Relaxed surfaces of InOs4Sc5 (P4/m)

Miller indices refer to the conventional cell with roughly a = 7.3 Å, c = 3.3 Å. A slab's termination, or an adsorbate's site, needn't be the most stable one. Unless it was free, the lattice is the bulk crystal's, which may come from another functional.

A (100) slab (4 In, 16 Os and 20 Sc atoms), relaxed in r2SCAN:
40
Lattice="3.2966 0 0 0 14.5338 0 0 0 29.4338" pbc="T T F"
In 0 2.086 6.728
Sc 1.648 5.002 8.34
Sc 1.648 12.238 8.351
Os 0 3.074 9.121
Os 0 10.333 9.057
Sc 1.648 0.828 9.633
Sc 1.648 8.148 9.65
Os 0 5.93 10.249
Os 0 13.119 10.3
Sc 1.648 3.709 11.174
Sc 1.648 10.954 11.16
Os 0 1.478 11.754
Os 0 8.768 11.795
Sc 1.648 6.571 12.324
Sc 1.648 13.825 12.338
Os 0 4.463 13.302
Os 0 11.725 13.303
Sc 1.648 2.347 13.901
Sc 1.648 9.616 13.914
In 0 0.005 14.725
In 0 7.262 14.709
Sc 1.648 4.92 15.533
Sc 1.648 12.185 15.52
Os 0 2.804 16.132
Os 0 10.076 16.131
Sc 1.648 0.695 17.11
Sc 1.648 7.976 17.096
Os 0 13.032 17.639
Os 0 5.789 17.68
Sc 1.648 3.558 18.26
Sc 1.648 10.847 18.273
Os 0 8.682 19.134
Os 0 1.337 19.185
Sc 1.648 6.439 19.801
Sc 1.648 13.653 19.784
Os 0 4.193 20.312
Os 0 11.468 20.377
Sc 1.648 2.265 21.094
Sc 1.648 9.562 21.083
In 0 5.181 22.706

A (100) slab (2 In, 8 Os and 10 Sc atoms), relaxed in r2SCAN with the first 7 atoms held:
20
Lattice="3.2966 0 0 0 7.2669 0 0 0 28.6349" pbc="T T F"
Os 0 1.453 11.853
Sc 1.648 6.468 12.364
Os 0 4.403 13.264
Sc 1.648 2.352 13.918
In 0 0 14.717
Sc 1.648 4.914 15.516
Os 0 2.864 16.17
In 0 1.842 6.764
Sc 1.648 4.932 8.349
Os 0 2.984 9.092
Sc 1.648 0.785 9.693
Os 0 5.821 10.298
Sc 1.648 3.63 11.154
Sc 1.648 0.742 17.096
Os 0 5.808 17.639
Sc 1.648 3.618 18.295
Os 0 1.418 19.159
Sc 1.648 6.452 19.776
Os 0 4.252 20.388
Sc 1.648 2.345 21.092

A (110) slab (3 In, 12 Os and 15 Sc atoms), relaxed in r2SCAN with the first 10 atoms held:
30
Lattice="3.2966 0 0 0 10.277 0 0 0 29.3178" pbc="T T F"
Os 0 7.225 12.588
Sc 1.648 2.228 12.689
Os 0 4.141 13.677
Sc 1.648 9.178 13.819
Sc 1.648 6.237 14.501
Os 0 0.998 14.643
Sc 1.648 2.91 15.631
Os 0 8.19 15.732
Sc 1.648 0 16.729
In 0 5.138 16.729
Os 0 1.096 7.575
Sc 1.648 7.253 7.55
Os 0 9.195 8.514
Sc 1.648 4.037 8.566
Os 0 6.124 9.369
Sc 1.648 1.099 9.535
Os 0 3.101 10.527
Sc 1.648 8.053 10.528
Sc 1.648 5.139 11.549
In 0 10.262 11.712
Os 0 2.078 17.723
Sc 1.648 7.357 17.863
Sc 1.648 4.045 18.907
Os 0 9.268 18.869
Sc 1.648 1.082 19.67
Os 0 6.165 19.914
Os 0 3.048 20.818
Sc 1.648 8.194 20.793
Sc 1.648 4.954 21.728
In 0 0.652 22.204

A (120) slab (8 In, 32 Os and 40 Sc atoms), relaxed in r2SCAN:
80
Lattice="3.2966 0 0 0 32.4986 0 0 0 27.8994" pbc="T T F"
Sc 1.648 27.953 7.579
Os 0 29.975 7.94
Sc 1.648 32.208 8.207
Os 0 13.11 8.294
Sc 1.648 15.641 8.253
Os 0 17.844 8.469
Sc 1.648 19.947 8.523
Os 0 1.837 8.576
Sc 1.648 3.909 8.693
In 0 22.587 8.813
In 0 6.512 8.989
Sc 1.648 9.1 9.393
Sc 1.648 25.218 9.385
Os 0 27.368 9.682
Os 0 11.161 9.851
Sc 1.648 29.682 10.024
Sc 1.648 13.354 10.256
Os 0 15.518 10.459
Os 0 31.874 10.456
Sc 1.648 17.752 10.662
Os 0 20.125 10.713
Sc 1.648 1.617 10.756
Os 0 3.977 10.893
Sc 1.648 22.433 11.329
Sc 1.648 6.242 11.479
Os 0 24.675 11.528
Os 0 8.481 11.605
Sc 1.648 26.807 11.969
Sc 1.648 10.562 12.128
In 0 29.244 12.462
In 0 12.973 12.694
Sc 1.648 15.421 12.728
Sc 1.648 31.697 12.69
Os 0 17.586 12.929
Sc 1.648 19.861 12.871
Os 0 1.373 13.007
Sc 1.648 3.652 13.051
Os 0 22.102 13.494
Os 0 5.888 13.65
Sc 1.648 24.36 13.882
Sc 1.648 8.139 14.018
Os 0 26.611 14.25
Os 0 10.397 14.406
Sc 1.648 28.847 14.848
Os 0 31.126 14.892
Sc 1.648 12.638 15.028
Os 0 14.912 14.97
Sc 1.648 0.802 15.209
Sc 1.648 17.077 15.172
In 0 19.526 15.205
In 0 3.255 15.438
Sc 1.648 21.936 15.772
Sc 1.648 5.692 15.931
Os 0 24.017 16.295
Os 0 7.824 16.372
Sc 1.648 26.256 16.42
Sc 1.648 10.065 16.571
Os 0 28.522 17.006
Sc 1.648 30.882 17.144
Os 0 12.373 17.186
Sc 1.648 14.746 17.238
Os 0 0.625 17.443
Os 0 16.981 17.441
Sc 1.648 19.145 17.643
Sc 1.648 2.817 17.876
Os 0 21.337 18.048
Os 0 5.131 18.217
Sc 1.648 7.281 18.514
Sc 1.648 23.398 18.507
In 0 25.986 18.911
In 0 9.911 19.087
Sc 1.648 28.59 19.207
Os 0 30.661 19.324
Sc 1.648 12.552 19.377
Os 0 14.655 19.43
Sc 1.648 16.857 19.646
Os 0 19.389 19.605
Sc 1.648 0.291 19.692
Os 0 2.524 19.959
Sc 1.648 4.545 20.32

A (210) slab (4 In, 16 Os and 20 Sc atoms), relaxed in r2SCAN with the first 15 atoms held:
40
Lattice="3.2966 0 0 0 16.2493 0 0 0 27.7776" pbc="T T F"
Os 0 3.231 12.286
Os 0 9.789 12.306
In 0 12.999 12.325
Os 0 16.21 12.343
Os 0 6.518 12.364
Sc 1.648 4.733 13.828
Sc 1.648 8.247 13.808
Sc 1.648 1.625 13.95
Sc 1.648 11.253 14.091
Sc 1.648 14.766 14.072
Os 0 12.981 15.536
Os 0 0.019 15.614
Os 0 3.289 15.556
In 0 6.5 15.575
Os 0 9.711 15.593
Sc 1.648 11.37 7.609
Sc 1.648 7.916 7.717
Sc 1.648 14.781 7.669
In 0 3.227 8.774
Os 0 9.691 9.004
Os 0 13.039 9.027
Os 0 0.069 9.091
Os 0 6.445 9.142
Sc 1.648 11.24 10.592
Sc 1.648 14.765 10.616
Sc 1.648 8.105 10.736
Sc 1.648 1.563 10.807
Sc 1.648 4.961 10.768
Sc 1.648 1.706 17.131
Sc 1.648 14.541 17.09
Sc 1.648 11.399 17.162
Sc 1.648 8.281 17.291
Sc 1.648 4.794 17.446
Os 0 3.212 18.615
Os 0 13.093 18.742
Os 0 6.686 18.802
Os 0 9.843 18.888
In 0 16.032 19.146
Sc 1.648 11.592 20.174
Sc 1.648 8.108 20.26

A (101) slab (4 In, 16 Os and 20 Sc atoms), relaxed in r2SCAN with the first 16 atoms held:
40
Lattice="7.2669 0 0 0 7.9797 0 0 0 26.3794" pbc="T T F"
Sc 0.799 4.185 10.981
Os 4.403 0.039 11.052
Sc 4.914 2.77 11.623
Os 1.453 6.734 11.635
Sc 2.352 1.315 12.283
Os 5.814 5.332 12.271
Os 2.864 4.047 12.854
Sc 6.468 7.88 12.925
In 0 2.724 13.454
Sc 3.633 6.714 13.454
Sc 0.799 5.547 13.984
Os 4.403 1.401 14.054
Os 1.453 0.116 14.637
Sc 4.914 4.132 14.625
Sc 2.352 2.677 15.285
Os 5.814 6.694 15.273
In 6.624 5.688 7.041
Sc 3.743 4.241 7.618
Sc 0.747 2.993 8.02
Os 4.39 6.636 8.282
Sc 4.886 1.326 8.659
Os 1.51 5.338 8.658
Sc 2.248 7.893 9.25
Os 5.844 3.935 9.257
Os 2.865 2.676 9.758
Sc 6.492 6.558 9.929
In 0 1.409 10.452
Sc 3.656 5.37 10.537
Sc 6.471 1.276 15.823
Os 2.868 5.363 15.958
Sc 3.604 0.047 16.293
In 7.229 4.096 16.577
Os 4.544 2.831 17.121
Sc 0.801 6.879 17.089
Sc 4.932 5.657 17.634
Os 1.216 1.448 17.711
Os 5.706 0.32 18.161
Sc 2.364 3.818 18.253
Os 3.443 1.263 18.601
Sc 6.404 2.518 19.059
